Relaxed crystal structures

Cd3(BO3)(PO4) (Pna21), relaxed in r2SCAN:
{"group": "Pna2_1", "cell": {"a": 13.264, "b": 8.858, "c": 5.094}, "sites": [["Cd", "4a", 0.0979, 0.0896, 0], ["Cd", "4a", 0.138, 0.5961, 0.483], ["Cd", "4a", 0.2465, 0.2608, 0.4868], ["B", "4a", 0.2281, 0.93, 0.4844], ["P", "4a", 0.004, 0.7301, 0.0086], ["O", "4a", 0.004, 0.1121, 0.3824], ["O", "4a", 0.0103, 0.7455, 0.3118], ["O", "4a", 0.0901, 0.3609, 0.428], ["O", "4a", 0.099, 0.6456, 0.9171], ["O", "4a", 0.2188, 0.0389, 0.677], ["O", "4a", 0.2201, 0.9672, 0.2215], ["O", "4a", 0.2488, 0.7819, 0.5486]]}

Zn3(AsO4)(BO3) (Pna21), relaxed in r2SCAN:
{"group": "Pna2_1", "cell": {"a": 13.07, "b": 8.245, "c": 4.919}, "sites": [["Zn", "4a", 0.0921, 0.0745, -0.0386], ["Zn", "4a", 0.1266, 0.6188, 0.5], ["Zn", "4a", 0.2493, 0.2756, 0.4597], ["B", "4a", 0.2021, 0.9467, 0.4581], ["As", "4a", -0.0031, 0.7147, -0.0078], ["O", "4a", 0.0041, 0.1048, 0.3296], ["O", "4a", 0.0002, 0.7403, 0.3349], ["O", "4a", 0.1084, 0.393, 0.4018], ["O", "4a", 0.1042, 0.6142, 0.9091], ["O", "4a", 0.1919, 0.08, 0.6247], ["O", "4a", 0.1979, 0.9589, 0.1769], ["O", "4a", 0.2196, 0.7955, 0.5674]]}

Hg3SbO4(BO3) (Pna21), relaxed in r2SCAN:
{"group": "Pna2_1", "cell": {"a": 14.727, "b": 9.086, "c": 5.321}, "sites": [["Hg", "4a", 0.0961, 0.0874, 0], ["Hg", "4a", 0.1446, 0.6, 0.4759], ["Hg", "4a", 0.2567, 0.2577, 0.4886], ["B", "4a", 0.2006, 0.9366, 0.47], ["Sb", "4a", -0.0037, 0.714, 0.0128], ["O", "4a", 0.0058, 0.099, 0.3671], ["O", "4a", -0.0099, 0.7319, 0.3665], ["O", "4a", 0.1113, 0.3823, 0.3968], ["O", "4a", 0.1036, 0.6119, 0.9401], ["O", "4a", 0.1988, 0.0526, 0.6336], ["O", "4a", 0.1988, 0.9553, 0.2105], ["O", "4a", 0.2115, 0.7958, 0.567]]}

Cd3SbO4(BO3) (Pna21), relaxed in r2SCAN:
{"group": "Pna2_1", "cell": {"a": 14.297, "b": 9.192, "c": 5.027}, "sites": [["Cd", "4a", 0.0888, 0.0803, -0.0042], ["Cd", "4a", 0.1559, 0.6156, 0.4906], ["Cd", "4a", 0.2486, 0.288, 0.5], ["B", "4a", 0.2129, 0.9653, 0.4911], ["Sb", "4a", 0.0004, 0.7111, 0.023], ["O", "4a", 0.0118, 0.0978, 0.3931], ["O", "4a", 0.0058, 0.7284, 0.3975], ["O", "4a", 0.1064, 0.3929, 0.4211], ["O", "4a", 0.1187, 0.636, 0.9419], ["O", "4a", 0.2042, 0.0777, 0.6753], ["O", "4a", 0.2127, 0.9938, 0.219], ["O", "4a", 0.2247, 0.8244, 0.5714]]}

Hg3(AsO4)(BO3) (Pna21), relaxed in r2SCAN:
{"group": "Pna2_1", "cell": {"a": 14.292, "b": 9, "c": 5.265}, "sites": [["Hg", "4a", 0.0989, 0.0887, 0], ["Hg", "4a", 0.132, 0.5891, 0.4753], ["Hg", "4a", 0.258, 0.2491, 0.4849], ["B", "4a", 0.2027, 0.926, 0.4707], ["As", "4a", -0.0047, 0.722, 0.0115], ["O", "4a", 0.0039, 0.1105, 0.3719], ["O", "4a", -0.0113, 0.7386, 0.3337], ["O", "4a", 0.1038, 0.3653, 0.3983], ["O", "4a", 0.09, 0.6173, 0.9492], ["O", "4a", 0.2057, 0.0403, 0.6409], ["O", "4a", 0.2006, 0.9498, 0.2101], ["O", "4a", 0.2104, 0.7816, 0.5609]]}

Zn3(BO3)(PO4) (Pna21), relaxed in r2SCAN:
{"group": "Pna2_1", "cell": {"a": 12.781, "b": 8.171, "c": 4.856}, "sites": [["Zn", "4a", 0.0916, 0.0737, -0.0359], ["Zn", "4a", 0.122, 0.612, 0.5], ["Zn", "4a", 0.248, 0.2695, 0.4638], ["B", "4a", 0.2048, 0.9389, 0.4627], ["P", "4a", -0.0021, 0.7168, -0.006], ["O", "4a", 0.0047, 0.1173, 0.3426], ["O", "4a", 0.0015, 0.744, 0.3107], ["O", "4a", 0.1012, 0.382, 0.4155], ["O", "4a", 0.0954, 0.6189, 0.9145], ["O", "4a", 0.1962, 0.0711, 0.6354], ["O", "4a", 0.1997, 0.9552, 0.1801], ["O", "4a", 0.222, 0.785, 0.5681]]}

Cd3(AsO4)(BO3) (Pna21), relaxed in r2SCAN:
{"group": "Pna2_1", "cell": {"a": 13.686, "b": 8.986, "c": 5.094}, "sites": [["Cd", "4a", 0.0962, 0.0862, 0], ["Cd", "4a", 0.1431, 0.6014, 0.4856], ["Cd", "4a", 0.2485, 0.2693, 0.4902], ["B", "4a", 0.2209, 0.9416, 0.4868], ["As", "4a", 0.0021, 0.7241, 0.0143], ["O", "4a", 0.0052, 0.1045, 0.3791], ["O", "4a", 0.0063, 0.7389, 0.3464], ["O", "4a", 0.0979, 0.3707, 0.416], ["O", "4a", 0.1057, 0.6356, 0.9273], ["O", "4a", 0.2125, 0.0526, 0.6744], ["O", "4a", 0.2172, 0.9752, 0.2207], ["O", "4a", 0.2371, 0.7962, 0.5575]]}

Hg3(BO3)(PO4) (Pna21), relaxed in r2SCAN:
{"group": "Pna2_1", "cell": {"a": 14.008, "b": 8.915, "c": 5.222}, "sites": [["Hg", "4a", 0.0968, 0.0895, 0], ["Hg", "4a", 0.126, 0.5844, 0.4799], ["Hg", "4a", 0.2593, 0.247, 0.4867], ["B", "4a", 0.203, 0.9231, 0.4736], ["P", "4a", -0.0053, 0.7238, 0.0128], ["O", "4a", 0.0036, 0.1226, 0.3824], ["O", "4a", -0.0108, 0.7413, 0.3094], ["O", "4a", 0.0976, 0.3574, 0.4109], ["O", "4a", 0.0815, 0.6253, 0.9542], ["O", "4a", 0.2084, 0.0363, 0.6482], ["O", "4a", 0.2003, 0.9501, 0.2123], ["O", "4a", 0.2098, 0.7763, 0.5601]]}
